Relaxed structures from a DFT study of Hf on W's site beside an adatom of H in free-standing monolayer 2H-WSe2

They can include metastable forms and reference structures, such as a clean host or a free molecule. Learned potentials proposed many of the starting structures, and made any amorphous part.

A slab (HHfSe72W35, net moment 1 μB), relaxed in HSE06:
109
Lattice="19.7233 0 0 -9.8616 17.0809 0 0 0 19" pbc="T T F"
Se 6.578 1.898 7.831
Se 9.857 1.899 7.831
Se 13.128 1.902 7.836
Se 16.382 1.925 7.817
Se 0.015 2.001 7.807
Se 4.931 4.747 7.831
Se 8.214 4.746 7.833
Se 11.497 4.749 7.832
Se -1.659 4.77 7.832
Se 1.651 4.798 7.814
Se 14.778 4.758 7.835
Se -3.291 7.599 7.83
Se -0.003 7.602 7.834
Se 3.29 7.604 7.832
Se 6.573 7.593 7.831
Se 9.858 7.592 7.83
Se 13.143 7.595 7.831
Se -4.921 10.429 7.826
Se -1.638 10.437 7.83
Se 1.644 10.441 7.832
Se 4.924 10.436 7.83
Se 8.214 10.433 7.834
Se 11.507 10.433 7.833
Se -6.553 13.258 7.833
Se -3.273 13.273 7.831
Se 0.006 13.281 7.831
Se 3.284 13.283 7.836
Se 6.559 13.265 7.838
Se 9.862 13.272 7.835
Se -8.118 16.079 7.807
Se -4.873 16.109 7.812
Se -1.628 16.127 7.833
Se 1.639 16.129 7.834
Se 4.903 16.132 7.836
Se 8.129 16.07 7.779
Se 3.28 1.887 7.86
W 9.866 0.003 9.496
W 13.131 0.003 9.5
W 16.387 0.003 9.502
H 17.967 1.015 9.504
W 4.939 2.85 9.494
W 8.216 2.846 9.494
W 1.655 2.948 9.496
W 11.491 2.852 9.497
W 14.76 2.864 9.5
W 18.047 2.891 9.499
W -3.299 5.71 9.497
W -0.001 5.706 9.496
W 3.29 5.709 9.495
W 6.57 5.698 9.493
W 9.857 5.697 9.494
W 13.137 5.701 9.496
W -4.931 8.54 9.494
W -1.647 8.545 9.495
W 1.643 8.547 9.495
W 4.932 8.545 9.495
W 8.216 8.536 9.494
W 11.501 8.538 9.494
W -6.556 11.367 9.493
W -3.281 11.377 9.493
W 0.003 11.387 9.495
W 3.285 11.384 9.497
W 6.561 11.372 9.497
W 9.861 11.38 9.495
W -4.908 14.226 9.494
W -1.632 14.226 9.494
W 1.641 14.232 9.498
W 4.92 14.233 9.5
W 8.208 14.189 9.499
W 11.524 14.185 9.496
W -6.48 17.027 9.495
Hf 9.851 17.03 9.499
W -3.269 17.077 9.494
Se 3.282 1.887 11.13
Se 6.578 1.898 11.157
Se 9.854 1.9 11.16
Se 13.126 1.904 11.162
Se 16.384 1.926 11.183
Se 0.016 2.002 11.188
Se 4.932 4.747 11.156
Se 8.214 4.747 11.154
Se -1.659 4.772 11.163
Se 1.653 4.799 11.177
Se 11.495 4.751 11.158
Se 14.776 4.762 11.16
Se -3.291 7.601 11.16
Se -0.003 7.603 11.157
Se 3.29 7.604 11.157
Se 6.573 7.592 11.157
Se 9.858 7.592 11.157
Se 13.143 7.596 11.157
Se -4.921 10.429 11.16
Se -1.639 10.438 11.158
Se 1.643 10.44 11.16
Se 4.924 10.433 11.163
Se 8.215 10.431 11.156
Se 11.508 10.432 11.154
Se -6.551 13.257 11.156
Se -3.273 13.272 11.156
Se 0.003 13.28 11.16
Se 3.282 13.281 11.161
Se 6.56 13.263 11.16
Se 9.865 13.27 11.159
Se -8.114 16.078 11.186
Se -4.873 16.109 11.176
Se -1.63 16.127 11.156
Se 1.636 16.129 11.163
Se 4.902 16.132 11.166
Se 8.131 16.07 11.221

A slab (HHfSe72W35, charge +1), relaxed in rev-vdW-DF2:
109
Lattice="19.8263 0 0 -9.9132 17.1701 0 0 0 19" pbc="T T F"
Se 3.31 1.911 7.71
Se 6.616 1.908 7.687
Se 9.911 1.907 7.677
Se 13.22 1.909 7.681
Se 16.546 1.893 7.714
Se 0.001 1.99 7.687
Se -1.657 4.814 7.663
Se 1.667 4.79 7.692
Se 4.961 4.767 7.691
Se 8.264 4.771 7.68
Se 11.568 4.768 7.681
Se 14.869 4.767 7.681
Se -3.305 7.639 7.681
Se 0.002 7.64 7.683
Se 3.309 7.641 7.676
Se 6.613 7.628 7.68
Se 9.913 7.628 7.68
Se 13.217 7.633 7.677
Se -4.953 10.49 7.681
Se -1.652 10.5 7.676
Se 1.652 10.493 7.678
Se 4.95 10.484 7.676
Se 8.265 10.49 7.691
Se 11.569 10.486 7.687
Se -6.605 13.342 7.704
Se 3.298 13.349 7.683
Se 6.598 13.331 7.692
Se 9.913 13.348 7.71
Se -3.303 13.354 7.687
Se -0.006 13.351 7.676
Se -8.188 16.174 7.68
Se -4.944 16.219 7.705
Se -1.648 16.215 7.681
Se 1.645 16.213 7.681
Se 4.916 16.198 7.663
Se 8.19 16.174 7.687
W 3.336 0.012 9.401
W 6.632 0.003 9.374
W 9.913 0.001 9.363
W 13.211 -0.001 9.363
W 1.687 2.9 9.388
W 4.973 2.861 9.38
W 8.268 2.866 9.366
W 11.562 2.856 9.361
W 14.874 2.86 9.366
W -1.653 2.961 9.375
W -3.307 5.729 9.363
W -0.006 5.735 9.369
W 3.314 5.75 9.369
W 6.615 5.725 9.365
W 9.917 5.721 9.362
W 13.221 5.729 9.361
W -4.957 8.584 9.363
W -1.651 8.599 9.362
W 1.657 8.59 9.363
W 4.959 8.583 9.364
W 8.262 8.579 9.365
W 11.565 8.577 9.365
W -3.302 11.443 9.366
W 0 11.446 9.362
W 3.302 11.44 9.363
W 6.591 11.425 9.369
W 9.922 11.433 9.38
W 13.227 11.425 9.374
W -4.941 14.299 9.38
W -1.648 14.308 9.366
W 1.64 14.301 9.362
W 4.944 14.307 9.369
W 8.244 14.258 9.388
W 11.572 14.275 9.4
W 6.522 17.121 9.375
Hf -9.887 17.155 9.401
Se 9.916 1.907 11.048
Se 13.215 1.91 11.045
Se 16.534 1.901 11.031
Se 8.268 4.773 11.048
Se 11.569 4.767 11.042
Se 14.866 4.771 11.045
Se -3.305 7.64 11.043
Se 0.001 7.647 11.046
Se 6.612 7.629 11.049
Se 9.914 7.624 11.048
Se 13.219 7.629 11.048
Se 1.65 10.494 11.047
Se 3.292 13.346 11.046
Se 1.644 16.212 11.043
Se 3.326 1.933 11.075
Se 6.63 1.911 11.058
Se -0.006 2.044 11.094
Se -1.664 4.828 11.074
Se 1.668 4.812 11.058
Se 4.966 4.78 11.051
Se 3.309 7.647 11.054
Se -4.945 10.48 11.053
Se -1.648 10.497 11.05
Se 4.945 10.481 11.054
Se 8.257 10.479 11.051
Se 11.573 10.472 11.058
Se -6.582 13.311 11.066
Se -3.289 13.346 11.056
Se -0.002 13.349 11.05
Se 6.579 13.319 11.058
Se 9.902 13.323 11.075
Se -4.906 16.215 11.066
Se -1.636 16.213 11.053
Se 4.9 16.197 11.075
Se 8.14 16.153 11.094
Se -8.073 16.107 11.181
H -9.521 16.943 11.337

A slab (HHfSe72W35, net moment 1 μB), relaxed in rev-vdW-DF2:
109
Lattice="19.8263 0 0 -9.9132 17.1701 0 0 0 19" pbc="T T F"
Se 3.308 1.908 7.713
Se 6.614 1.908 7.691
Se 9.913 1.907 7.681
Se 13.219 1.908 7.683
Se 16.539 1.898 7.711
Se 0.003 1.989 7.68
Se -1.657 4.806 7.672
Se 1.665 4.79 7.693
Se 4.96 4.768 7.693
Se 8.263 4.77 7.683
Se 11.568 4.768 7.683
Se 14.87 4.768 7.683
Se -3.305 7.639 7.682
Se 0.002 7.639 7.685
Se 3.308 7.639 7.68
Se 6.611 7.63 7.684
Se 9.914 7.629 7.683
Se 13.218 7.632 7.681
Se -4.952 10.491 7.684
Se -1.652 10.498 7.68
Se 1.65 10.494 7.681
Se 4.951 10.486 7.68
Se 8.264 10.49 7.693
Se 11.568 10.489 7.691
Se -6.604 13.341 7.704
Se 3.298 13.349 7.685
Se 6.597 13.333 7.693
Se -3.305 13.355 7.691
Se -0.004 13.352 7.68
Se 9.915 13.351 7.713
Se -8.186 16.173 7.68
Se -4.943 16.219 7.705
Se -1.648 16.214 7.684
Se 1.645 16.213 7.682
Se 4.923 16.202 7.672
Se 8.192 16.173 7.68
W 3.341 0.007 9.4
W 6.632 0.001 9.376
W 9.913 0 9.365
W -1.656 2.939 9.375
W 1.682 2.901 9.387
W 4.969 2.862 9.381
W 8.267 2.864 9.367
W 11.565 2.858 9.363
W 14.869 2.862 9.367
W -3.307 5.734 9.365
W -0.004 5.737 9.37
W 3.313 5.747 9.37
W 6.615 5.725 9.367
W 9.916 5.722 9.364
W 13.22 5.726 9.363
W -4.956 8.585 9.365
W -1.652 8.596 9.364
W 1.656 8.591 9.365
W 4.957 8.585 9.365
W 8.263 8.579 9.367
W 11.566 8.578 9.367
W -6.598 11.426 9.376
W -3.301 11.443 9.369
W -0.001 11.447 9.364
W 3.301 11.441 9.365
W 6.593 11.428 9.37
W 9.919 11.436 9.38
W -4.945 14.302 9.382
W -1.647 14.307 9.369
W 1.643 14.303 9.364
W 4.943 14.305 9.37
W 8.242 14.263 9.387
W 11.578 14.273 9.4
W 6.54 17.135 9.375
Hf -9.895 17.159 9.39
W 3.294 17.167 9.365
Se 9.917 1.908 11.048
Se 13.215 1.909 11.046
Se 16.527 1.905 11.035
Se 8.267 4.772 11.048
Se 11.568 4.768 11.043
Se 14.868 4.771 11.046
Se -3.305 7.64 11.046
Se 0.001 7.645 11.047
Se 6.611 7.63 11.048
Se 9.914 7.625 11.048
Se 13.22 7.628 11.048
Se 1.65 10.494 11.047
Se 3.293 13.347 11.047
Se 1.645 16.212 11.046
Se 3.322 1.93 11.072
Se 6.627 1.912 11.057
Se -0.004 2.038 11.094
Se -1.663 4.818 11.067
Se 1.666 4.81 11.058
Se 4.965 4.78 11.051
Se 3.307 7.645 11.053
Se -4.945 10.481 11.054
Se -1.648 10.495 11.05
Se 4.946 10.483 11.053
Se 8.256 10.48 11.051
Se 11.571 10.475 11.057
Se -6.582 13.311 11.068
Se -3.291 13.347 11.056
Se 0 13.35 11.05
Se 6.581 13.322 11.058
Se 9.903 13.328 11.072
Se -4.906 16.215 11.068
Se -1.636 16.212 11.054
Se 4.909 16.202 11.067
Se 8.146 16.154 11.094
Se -8.074 16.109 11.178
H -9.521 16.945 11.328

A slab (HHfSe72W35, charge -1), relaxed in rev-vdW-DF2:
109
Lattice="19.8263 0 0 -9.9132 17.1701 0 0 0 19" pbc="T T F"
Se 3.301 1.907 7.725
Se 6.609 1.91 7.702
Se 9.914 1.908 7.696
Se 13.218 1.909 7.704
Se 16.525 1.906 7.728
Se -0.001 1.995 7.694
Se -1.66 4.783 7.711
Se 1.66 4.784 7.71
Se 4.957 4.771 7.702
Se 8.261 4.771 7.695
Se 11.566 4.77 7.696
Se 14.87 4.769 7.704
Se -3.304 7.636 7.695
Se 0 7.631 7.703
Se 3.304 7.637 7.694
Se 6.608 7.632 7.694
Se 9.913 7.633 7.693
Se 13.218 7.632 7.694
Se -4.95 10.489 7.69
Se -1.649 10.491 7.692
Se 1.649 10.492 7.692
Se 4.95 10.49 7.691
Se 8.261 10.495 7.695
Se 11.566 10.494 7.695
Se -6.594 13.34 7.696
Se 6.593 13.34 7.698
Se -3.298 13.351 7.694
Se 0 13.351 7.692
Se 3.298 13.351 7.695
Se 9.912 13.362 7.712
Se -8.19 16.18 7.678
Se -4.935 16.215 7.701
Se -1.645 16.214 7.693
Se 1.646 16.214 7.694
Se 4.934 16.215 7.705
Se 8.189 16.181 7.679
Hf 0 0.001 9.389
W -1.675 2.901 9.408
W 1.675 2.901 9.406
W 4.963 2.867 9.389
W 8.264 2.864 9.377
W 11.562 2.864 9.378
W 14.864 2.866 9.392
W -3.313 5.743 9.386
W 0 5.735 9.391
W 3.313 5.743 9.384
W 6.612 5.727 9.377
W 9.913 5.726 9.374
W 13.215 5.727 9.378
W -4.955 8.588 9.375
W -1.653 8.591 9.378
W 1.653 8.59 9.378
W 4.955 8.588 9.375
W 8.261 8.585 9.373
W 11.566 8.585 9.373
W -6.595 11.434 9.375
W -3.299 11.443 9.374
W 0 11.446 9.374
W 3.298 11.443 9.375
W 6.595 11.434 9.376
W 9.913 11.444 9.378
W -8.233 14.278 9.386
W -4.942 14.3 9.379
W -1.646 14.305 9.375
W 1.646 14.305 9.376
W 4.941 14.3 9.382
W 8.233 14.277 9.387
W -6.565 17.166 9.394
W -3.285 17.166 9.38
W 0 17.167 9.376
W 3.284 17.166 9.383
W 6.565 17.166 9.397
Se 3.325 1.909 11.075
Se 6.62 1.908 11.061
Se 9.913 1.908 11.057
Se 13.206 1.908 11.063
Se 16.502 1.909 11.078
Se -1.673 4.815 11.081
Se 1.674 4.815 11.079
Se 4.966 4.779 11.063
Se 8.264 4.773 11.056
Se 11.562 4.773 11.057
Se 14.861 4.779 11.065
Se -3.308 7.647 11.063
Se 0 7.646 11.063
Se 3.308 7.647 11.062
Se 6.61 7.635 11.055
Se 9.913 7.633 11.054
Se 13.216 7.636 11.056
Se -4.948 10.489 11.058
Se -1.65 10.496 11.058
Se 1.649 10.495 11.058
Se 4.949 10.489 11.059
Se 8.259 10.49 11.055
Se 11.568 10.49 11.055
Se -6.586 13.328 11.063
Se -3.294 13.348 11.058
Se 3.292 13.347 11.06
Se 6.585 13.327 11.065
Se 9.913 13.348 11.058
Se -0.001 13.35 11.057
Se -8.154 16.153 11.109
Se -4.919 16.207 11.067
Se -1.642 16.21 11.06
Se 1.64 16.21 11.062
Se 4.918 16.206 11.07
Se 8.156 16.153 11.11
Se 0.001 2.114 11.175
H 0.002 0.43 11.322
